Relaxed surfaces of Mg3ZnGa3 (C2/m)

Miller indices refer to the conventional cell with roughly a = 9.7 Å, b = 4.1 Å, c = 13.8 Å, beta = 108.0°. A slab's termination, or an adsorbate's site, needn't be the most stable one. Unless it was free, the lattice is the bulk crystal's, which may come from another functional.

A (20-1) slab (18 Ga, 18 Mg and 6 Zn atoms), relaxed in PBEsol:
42
Lattice="4.1243 0 0 2.0622 13.1154 0 0 0 27.3208" pbc="T T F"
Mg 2.063 8.202 7.239
Ga 4.122 6.133 7.381
Mg 2.063 12.219 7.484
Ga 4.127 10.228 7.63
Mg 4.124 3.042 7.725
Ga 2.062 1.066 7.9
Zn 2.06 5.005 8.248
Zn 4.128 8.19 9.186
Ga 4.123 12.1 9.515
Ga 2.061 2.918 9.752
Mg 2.065 10.123 9.947
Ga 2.067 7.006 9.969
Mg 4.125 0.91 10.207
Mg 4.123 4.837 10.377
Mg 4.126 8.002 12.012
Ga 2.064 5.814 12.231
Mg 4.122 11.972 12.249
Mg 2.063 2.832 12.515
Ga 2.061 9.908 12.69
Ga 4.125 0.827 12.943
Zn 4.126 4.888 13.283
Zn 2.061 7.77 14.038
Ga 2.062 11.831 14.378
Ga 4.126 2.75 14.631
Mg 4.123 9.826 14.805
Mg 2.065 0.687 15.072
Ga 4.123 6.844 15.09
Mg 2.061 4.656 15.309
Mg 2.063 7.821 16.944
Mg 2.062 11.748 17.113
Mg 4.122 2.535 17.374
Ga 4.12 5.652 17.351
Ga 4.125 9.74 17.569
Ga 2.063 0.558 17.806
Zn 2.059 4.468 18.135
Zn 4.126 7.653 19.072
Ga 4.124 11.592 19.421
Mg 2.063 9.616 19.595
Ga 2.059 2.43 19.691
Mg 4.124 0.439 19.836
Ga 2.065 6.526 19.94
Mg 4.123 4.456 20.081

A (113) slab (24 Ga, 24 Mg and 8 Zn atoms), relaxed in PBEsol:
56
Lattice="5.289 0 0 0.9063 18.4934 0 0 0 23.8086" pbc="T T F"
Ga 1.224 3.873 7.084
Ga 2.833 9.316 7.411
Mg 2.582 6.554 7.452
Zn 5.044 1.938 7.575
Ga 4.479 14.851 7.7
Mg 5.73 17.547 7.714
Mg 4.225 11.994 7.92
Zn 5.231 5.851 7.995
Ga 3.018 16.789 8.044
Mg 5.41 8.739 8.112
Mg 2.384 1.216 8.202
Ga 3.593 3.933 8.172
Ga 1.522 11.256 8.278
Mg 1.733 14.205 8.432
Ga 5.142 0.957 9.926
Ga 1.264 6.779 9.947
Mg 1.084 3.854 10.008
Zn 4.289 17.606 10.1
Mg 2.607 9.375 10.326
Ga 2.804 12.241 10.331
Zn 3.702 2.992 10.614
Mg 3.811 5.985 10.578
Mg 4.136 14.803 10.617
Mg 1.627 16.871 10.867
Ga 5.13 8.607 10.977
Mg 5.375 11.512 10.969
Ga 2.106 1.1 11.241
Ga 1.394 14.096 11.339
Ga 5.029 4.126 12.47
Ga 4.317 17.122 12.568
Mg 1.048 6.71 12.84
Ga 1.293 9.616 12.831
Mg 4.796 1.352 12.942
Mg 2.287 3.42 13.192
Mg 2.612 12.238 13.231
Zn 2.722 15.23 13.194
Ga 3.619 5.981 13.477
Mg 3.816 8.848 13.483
Zn 2.134 0.616 13.709
Mg 5.339 14.369 13.8
Ga 5.159 11.443 13.862
Ga 1.281 17.266 13.882
Mg 4.69 4.018 15.376
Ga 4.901 6.967 15.53
Ga 2.83 14.29 15.636
Mg 4.039 17.007 15.606
Mg 1.013 9.483 15.697
Ga 3.405 1.434 15.764
Zn 1.192 12.372 15.814
Mg 2.198 6.229 15.889
Mg 0.693 0.676 16.095
Ga 1.944 3.372 16.109
Zn 1.379 16.285 16.233
Ga 3.59 8.907 16.398
Mg 3.841 11.669 16.356
Ga 5.199 14.35 16.725

A (010) slab (30 Ga, 30 Mg and 10 Zn atoms), relaxed in PBEsol:
70
Lattice="9.7408 0 0 -4.2546 13.1009 0 0 0 22.5687" pbc="T T F"
Ga 1.557 6.049 6.801
Ga 3.929 7.052 6.801
Zn 5.64 5.126 6.891
Zn -0.154 7.975 6.891
Mg -1.242 5.219 7.03
Mg 6.728 7.882 7.03
Ga 5.591 1.025 7.05
Ga 4.164 3.104 7.089
Ga 1.322 9.997 7.089
Ga -0.105 12.076 7.05
Mg 1.47 3.109 7.469
Mg 4.016 9.992 7.469
Mg 8.236 1.006 7.604
Mg -2.75 12.095 7.604
Mg 3.542 5.063 9.121
Zn 0.679 5.275 9.122
Ga 6.543 5.834 9.148
Ga -1.057 7.267 9.148
Zn 4.807 7.826 9.122
Mg 1.945 8.038 9.121
Mg 3.553 1.025 9.188
Mg 6.171 2.979 9.21
Ga -0.802 3.2 9.173
Ga 6.289 9.901 9.173
Mg -0.685 10.122 9.21
Mg 1.933 12.076 9.188
Ga 0.781 1.063 9.357
Ga 4.705 12.038 9.357
Ga 5.62 1.015 11.284
Mg 8.345 1.142 11.284
Ga 4.001 3.05 11.284
Mg 1.287 3.136 11.284
Zn 5.537 5.038 11.284
Mg -1.329 5.078 11.284
Ga 1.61 6.026 11.284
Ga 3.876 7.075 11.284
Mg 6.815 8.023 11.284
Zn -0.051 8.063 11.284
Mg 4.199 9.965 11.284
Ga 1.485 10.051 11.284
Mg -2.859 11.959 11.284
Ga -0.134 12.085 11.284
Ga 0.781 1.063 13.212
Ga 4.705 12.038 13.212
Mg 3.553 1.025 13.381
Mg 6.171 2.979 13.359
Ga -0.802 3.2 13.396
Mg 3.542 5.063 13.447
Zn 0.679 5.275 13.446
Ga 6.543 5.834 13.421
Ga -1.057 7.267 13.421
Zn 4.807 7.826 13.446
Mg 1.945 8.038 13.447
Ga 6.289 9.901 13.396
Mg -0.685 10.122 13.359
Mg 1.933 12.076 13.381
Mg 8.236 1.006 14.965
Mg -2.75 12.095 14.965
Mg 1.47 3.109 15.1
Mg 4.016 9.992 15.1
Ga 5.591 1.025 15.519
Ga 4.164 3.104 15.48
Mg -1.242 5.219 15.539
Mg 6.728 7.882 15.539
Ga 1.322 9.997 15.48
Ga -0.105 12.076 15.519
Zn 5.64 5.126 15.678
Zn -0.154 7.975 15.678
Ga 1.557 6.049 15.768
Ga 3.929 7.052 15.768
